Relaxed crystal structures

VB2O4 (P21/c), relaxed in r2SCAN+U:
{"group": "P2_1/c", "cell": {"a": 7.259, "b": 7.424, "c": 8.728, "beta": 95.72}, "sites": [["V", "4e", 0.5456, 0.2602, 0.1108], ["V", "4e", 0.9811, 0.2432, 0.1305], ["B", "4e", 0.3211, 0.0772, 0.8531], ["B", "4e", 0.3014, 0.9348, 0.1325], ["B", "4e", 0.1964, 0.1016, 0.3732], ["B", "4e", 0.1808, 0.9019, 0.6189], ["O", "4e", 0.3328, 0.2561, 0.9174], ["O", "4e", 0.2581, 0.9347, 0.9636], ["O", "4e", 0.194, 0.0642, 0.7115], ["O", "4e", 0.2416, 0.9357, 0.4618], ["O", "4e", 0.1814, 0.0572, 0.2075], ["O", "4e", 0.2854, 0.748, 0.1882], ["O", "4e", 0.5066, 0.0119, 0.8165], ["O", "4e", 0.0129, 0.1705, 0.4044]]}
